Relaxed structures: InP0.875Sb0.125/GaAs0.3125Sb0.6875 on InP0.625Sb0.375(110)

Each layer is strained to the substrate's lattice, and an alloy is one quasirandom cell.

Bulk InP0.875Sb0.125, strained in its (110) plane (16 In, 14 P and 2 Sb atoms), relaxed in r2SCAN+rVV10:
32
Lattice="8.6635 0 0 0 12.252 0 0 0 8.2914" pbc="T T T"
In 4.314 6.08 1.038
In 0.007 12.232 1.047
P 6.52 4.649 1.061
P 2.146 4.658 1.065
In 0.018 6.107 1.057
P 2.146 10.701 1.056
P 6.526 10.688 1.064
In 4.339 12.106 1.146
In 6.513 9.021 3.007
P 0.023 1.591 3.083
P 4.309 1.582 3.066
In 6.5 3.049 3.108
In 2.165 3.075 3.086
P 0.022 7.642 3.091
P 4.307 7.636 3.092
In 2.143 9.137 3.102
In 4.182 12.231 5.048
In 0.126 0.106 5.182
P 2.146 4.651 5.154
P 6.521 4.652 5.154
In 0.002 6.134 5.163
In 4.332 6.107 5.183
P 2.126 10.697 5.162
Sb 6.516 10.726 5.172
P 0.029 1.592 7.287
Sb 4.319 1.594 7.277
In 2.046 3.194 7.273
In 6.631 3.162 7.251
P 0.021 7.637 7.275
P 4.307 7.637 7.276
In 2.163 9.164 7.263
In 6.496 9.049 7.374

Bulk GaAs0.3125Sb0.6875, strained in its (110) plane (5 As, 16 Ga and 11 Sb atoms), relaxed in r2SCAN+rVV10:
32
Lattice="8.6635 0 0 0 12.252 0 0 0 8.3383" pbc="T T T"
Ga 4.344 0.003 1.044
As 2.162 4.6 1.084
As 6.505 4.607 1.071
Ga 4.34 6.025 1.136
Ga 8.662 5.957 1.051
Sb 2.165 10.729 1.076
Sb 6.5 10.737 1.079
Ga 8.649 0.076 1.152
Ga 2.074 3.054 3.045
Sb 4.34 1.616 3.11
As 8.648 1.627 3.107
Ga 6.578 3.129 3.118
As 4.354 7.581 3.111
Sb 8.65 7.596 3.113
Ga 2.268 9.042 3.127
Ga 6.402 9.063 3.11
Ga 0.001 0.098 5.096
Ga 4.425 6.089 5.11
Ga 4.331 0.03 5.209
Sb 2.161 4.613 5.189
As 6.496 4.605 5.18
Ga 8.559 6.026 5.206
Sb 2.166 10.734 5.174
Sb 6.498 10.737 5.174
Sb 4.345 1.623 7.314
Sb 8.653 1.626 7.31
Ga 6.486 3.222 7.302
Sb 4.352 7.612 7.304
Sb 8.646 7.593 7.311
Ga 2.147 9.15 7.292
Ga 6.519 9.177 7.31
Ga 2.18 3.153 7.398

A superlattice of the two layers (10 As, 32 Ga, 32 In, 28 P and 26 Sb atoms), relaxed in r2SCAN:
128
Lattice="8.6635 0 0 0 12.252 0 0 0 33.2594" pbc="T T T"
P 2.17 4.495 1.011
P 6.494 4.494 1.002
P 6.496 10.628 1.034
In 0.008 5.928 1.095
In 4.323 5.957 1.074
P 2.168 10.632 1.051
In 4.339 12.106 1.09
In 8.658 12.109 1.104
In 6.505 8.884 2.935
P 0.027 1.479 3.122
P 4.302 1.475 3.081
In 6.496 2.918 3.085
In 2.166 2.963 3.081
P 0.026 7.51 3.097
P 4.303 7.509 3.119
In 2.151 9.02 3.076
In 4.183 12.096 5.043
P 2.142 4.542 5.149
P 6.524 4.537 5.132
P 2.121 10.571 5.149
Sb 6.522 10.589 5.119
In 0 6.029 5.184
In 4.332 5.988 5.211
In 0.123 12.238 5.212
In 6.631 3.048 7.238
P 0.028 1.476 7.312
Sb 4.321 1.473 7.268
In 2.048 3.077 7.266
P 0.021 7.52 7.293
P 4.309 7.516 7.3
In 6.496 8.935 7.348
In 2.164 9.042 7.254
P 2.147 10.587 9.33
P 6.525 10.574 9.331
P 2.146 4.531 9.361
P 6.518 4.521 9.355
In 0.015 5.984 9.363
In 4.315 5.961 9.359
In 4.34 11.991 9.437
In 0.005 12.114 9.365
In 6.512 8.922 11.282
P 4.312 1.443 11.377
P 0.021 1.453 11.421
In 2.167 2.935 11.376
In 6.499 2.916 11.402
P 0.019 7.535 11.386
P 4.31 7.525 11.414
In 2.144 9.026 11.37
P 2.147 4.532 13.422
P 6.52 4.53 13.436
In 0.002 5.995 13.432
P 2.123 10.575 13.435
In 4.179 12.117 13.387
In 4.331 5.971 13.496
Sb 6.512 10.592 13.48
In 0.12 12.243 13.552
In 2.158 9.002 15.499
Sb 4.308 1.547 15.586
P 0.036 1.552 15.643
In 6.624 3.116 15.584
In 2.051 3.176 15.598
P 0.032 7.448 15.572
P 4.301 7.454 15.636
In 6.505 8.846 15.642
Ga 8.662 0.223 17.641
Ga 0.012 6.139 17.563
Ga 4.343 0.006 17.673
As 2.137 4.77 17.714
As 6.531 4.768 17.7
Ga 4.324 6.158 17.653
Sb 2.137 10.807 17.675
Sb 6.537 10.803 17.677
As 8.645 1.742 19.641
Ga 2.075 3.169 19.627
Sb 4.35 1.724 19.668
Ga 6.585 3.265 19.708
As 4.36 7.711 19.655
Sb 8.642 7.725 19.675
Ga 2.257 9.153 19.741
Ga 6.411 9.202 19.746
Ga 0.001 0.217 21.645
Ga 4.428 6.209 21.659
Ga 4.33 0.165 21.789
Sb 2.168 4.723 21.772
As 6.494 4.718 21.774
Ga 8.561 6.13 21.756
Sb 2.171 10.86 21.773
Sb 6.494 10.869 21.796
Sb 4.344 1.74 23.9
Sb 8.655 1.742 23.863
Ga 6.487 3.336 23.893
Sb 4.352 7.732 23.862
Sb 8.648 7.708 23.869
Ga 2.147 9.271 23.892
Ga 6.521 9.295 23.918
Ga 2.18 3.271 23.984
Ga 4.344 0.117 25.965
Ga 8.652 0.194 26.044
As 2.16 4.725 25.999
As 6.506 4.731 25.988
Ga -0.001 6.078 25.957
Ga 4.338 6.144 26.031
Sb 2.166 10.84 26.026
Sb 6.502 10.85 26.029
Sb 4.337 1.749 28.015
As 8.649 1.755 27.99
Ga 2.071 3.19 27.966
Ga 6.58 3.259 28.036
As 4.354 7.688 28.013
Sb 8.652 7.702 28.031
Ga 2.269 9.149 28.087
Ga 6.404 9.166 28.061
Ga 0.002 0.203 29.949
Ga 4.426 6.213 30.02
Ga 4.329 0.136 30.085
Sb 2.16 4.726 30.135
As 6.501 4.723 30.115
Ga 8.562 6.162 30.148
Sb 2.163 10.85 30.136
Sb 6.5 10.86 30.108
Sb 4.354 1.678 32.205
Sb 8.644 1.672 32.163
Ga 6.493 3.277 32.2
Sb 4.357 7.79 32.17
Sb 8.638 7.779 32.236
Ga 2.172 3.18 32.298
Ga 2.155 9.322 32.321
Ga 6.509 9.37 32.302
